Relaxed structures: R-3m Y2C(10-14) on Fm-3m CaF2(110)

3 cells of Y2C(10-14) on 4 of CaF2(110), with [20-2-1] along [1-10]; the film is strained by +3.9% and +0.2% in the plane and −1.6% along its normal. The learned potential PET-MAD placed the film on the substrate, for up to three pairs of terminations. DFT then relaxed up to 6 Å on each side of the interface, with the rest of the substrate held and the rest of the film rigid, and the same atoms of each slab alone.

The interface (15 C, 40 Ca, 80 F and 30 Y atoms), relaxed in r2SCAN+rVV10:
165
Lattice="7.6747 0 0 0 10.8537 0 0 0 43.2" pbc="T T F"
F 0.003 1.426 6.649
F 3.84 1.426 6.649
F 0.003 6.853 6.649
F 3.84 6.853 6.649
F 0.003 4 6.657
F 3.841 4 6.657
F 0.003 9.427 6.657
F 3.841 9.427 6.657
Ca 1.921 2.713 6.837
Ca 5.759 2.713 6.837
Ca 1.921 8.14 6.837
Ca 5.759 8.14 6.837
Ca 0.001 0 8.508
Ca 3.839 0 8.508
Ca 0.001 5.427 8.508
Ca 3.839 5.427 8.508
F 1.921 1.349 8.611
F 5.758 1.349 8.611
F 1.921 4.078 8.613
F 5.758 4.078 8.613
F 1.921 6.775 8.611
F 5.758 6.775 8.611
F 1.921 9.505 8.613
F 5.758 9.505 8.613
F 0.001 1.355 10.495
F 3.839 1.355 10.495
Ca 1.919 2.713 10.531
Ca 5.757 2.713 10.531
F 0.001 4.071 10.496
F 3.839 4.071 10.496
F 0.001 6.782 10.495
F 3.839 6.782 10.495
Ca 1.919 8.14 10.531
Ca 5.757 8.14 10.531
F 0.001 9.498 10.496
F 3.839 9.498 10.496
Ca 0 0 12.425
Ca 3.837 0 12.425
F 1.919 1.357 12.425
F 5.756 1.357 12.425
F 1.919 4.07 12.425
F 5.756 4.07 12.425
Ca 0 5.427 12.425
Ca 3.837 5.427 12.425
F 1.919 6.784 12.425
F 5.756 6.784 12.425
F 1.919 9.497 12.425
F 5.756 9.497 12.425
F 0 1.357 14.344
F 3.837 1.357 14.344
Ca 1.919 2.713 14.344
Ca 5.756 2.713 14.344
F 0 4.07 14.344
F 3.837 4.07 14.344
F 0 6.784 14.344
F 3.837 6.784 14.344
Ca 1.919 8.14 14.344
Ca 5.756 8.14 14.344
F 0 9.497 14.344
F 3.837 9.497 14.344
Ca 0 0 16.262
Ca 3.837 0 16.262
F 1.919 1.357 16.262
F 5.756 1.357 16.262
F 1.919 4.07 16.262
F 5.756 4.07 16.262
Ca 0 5.427 16.262
Ca 3.837 5.427 16.262
F 1.919 6.784 16.262
F 5.756 6.784 16.262
F 1.919 9.497 16.262
F 5.756 9.497 16.262
F 0 1.357 18.181
F 3.837 1.357 18.181
Ca 1.919 2.713 18.181
Ca 5.756 2.713 18.181
F 0 4.07 18.181
F 3.837 4.07 18.181
F 0 6.784 18.181
F 3.837 6.784 18.181
Ca 1.919 8.14 18.181
Ca 5.756 8.14 18.181
F 0 9.497 18.181
F 3.837 9.497 18.181
F 1.923 1.329 20.057
F 5.755 1.33 20.063
F 1.923 4.098 20.057
F 5.755 4.097 20.062
Ca 0.002 5.461 20.085
Ca 3.84 5.466 20.084
F 1.922 6.807 20.142
F 5.758 6.807 20.147
F 1.922 9.474 20.142
F 5.757 9.474 20.147
Ca 0.002 10.82 20.085
Ca 3.84 10.815 20.084
F 0.004 1.4 21.915
F 3.838 1.37 21.922
Ca 1.937 2.714 21.92
Ca 5.743 2.714 21.945
F 0.004 4.028 21.915
F 3.838 4.058 21.922
F 0.015 6.783 22.061
F 3.831 6.79 22.075
F 0.015 9.499 22.061
F 3.831 9.492 22.075
Ca 1.914 8.141 22.184
Ca 5.77 8.141 22.181
Ca 3.855 0.126 23.84
Ca 7.664 0.19 23.82
Ca 7.664 5.239 23.82
Ca 3.855 5.303 23.84
F 5.722 1.447 23.886
F 1.958 1.456 23.873
F 1.958 3.973 23.873
F 5.722 3.981 23.886
F 5.767 6.623 24.04
F 5.767 9.66 24.04
F 1.924 6.606 24.096
F 1.924 9.678 24.097
Y 1.648 2.715 25.954
Y 5.979 2.715 26.139
C 0.029 0.861 26.308
C 0.03 4.57 26.308
Y 1.672 6.411 26.444
Y 1.672 9.874 26.444
Y 5.988 6.43 26.466
Y 5.988 9.854 26.467
C 0.056 8.142 26.619
Y 7.485 0.958 28.749
Y 7.485 4.472 28.749
Y 4.057 0.914 28.818
C 5.777 2.715 28.752
Y 4.057 4.515 28.818
C 5.791 6.314 28.861
Y 4.043 8.142 28.914
C 5.791 9.97 28.861
Y 7.498 8.142 28.96
C 3.916 0.901 31.335
Y 5.627 2.719 31.27
C 3.916 4.519 31.335
Y 5.627 6.336 31.27
C 3.916 8.137 31.335
Y 5.627 9.954 31.27
Y 2.2 2.707 31.397
Y 2.2 6.325 31.397
Y 2.2 9.943 31.397
Y 0.374 0.9 33.82
Y 3.809 0.901 33.825
Y 0.374 4.518 33.82
Y 3.809 4.519 33.825
Y 0.374 8.136 33.82
Y 3.809 8.137 33.825
C 2.081 2.711 33.863
C 2.081 6.329 33.863
C 2.081 9.947 33.863
C 0.183 0.899 36.214
C 0.183 4.517 36.214
C 0.183 8.135 36.214
Y 1.887 2.707 36.273
Y 1.887 6.325 36.273
Y 1.887 9.943 36.273
Y 6.3 2.707 36.4
Y 6.3 6.325 36.4
Y 6.3 9.943 36.4

The strained slab of R-3m Y2C(10-14) alone (15 C and 30 Y atoms), relaxed in r2SCAN+rVV10:
45
Lattice="7.6747 0 0 0 10.8537 0 0 0 24" pbc="T T F"
Y 1.76 2.723 6.942
Y 1.76 6.341 6.942
Y 1.76 9.959 6.942
C 0.188 0.914 7.122
Y 6.141 2.723 7.059
C 0.188 4.532 7.122
Y 6.141 6.341 7.059
C 0.188 8.149 7.122
Y 6.141 9.959 7.059
C 5.921 2.723 9.445
C 5.921 6.341 9.445
C 5.921 9.959 9.445
Y 4.169 0.914 9.507
Y 7.638 0.914 9.499
Y 4.169 4.532 9.507
Y 7.638 4.532 9.499
Y 4.169 8.15 9.507
Y 7.638 8.15 9.499
Y 5.757 2.728 11.911
Y 5.757 6.346 11.911
Y 5.757 9.963 11.911
C 4.045 0.911 11.977
Y 2.33 2.716 12.038
C 4.045 4.529 11.977
Y 2.33 6.334 12.038
C 4.045 8.146 11.977
Y 2.33 9.952 12.038
Y 0.503 0.909 14.461
Y 3.938 0.91 14.467
C 2.211 2.72 14.504
Y 0.503 4.527 14.461
Y 3.938 4.528 14.467
C 2.211 6.338 14.504
Y 0.503 8.145 14.461
Y 3.938 8.146 14.467
C 2.211 9.956 14.504
C 0.313 0.908 16.855
Y 2.017 2.716 16.915
C 0.313 4.526 16.855
Y 2.017 6.334 16.915
C 0.313 8.144 16.855
Y 2.017 9.952 16.915
Y 6.43 2.716 17.042
Y 6.43 6.334 17.042
Y 6.43 9.952 17.042
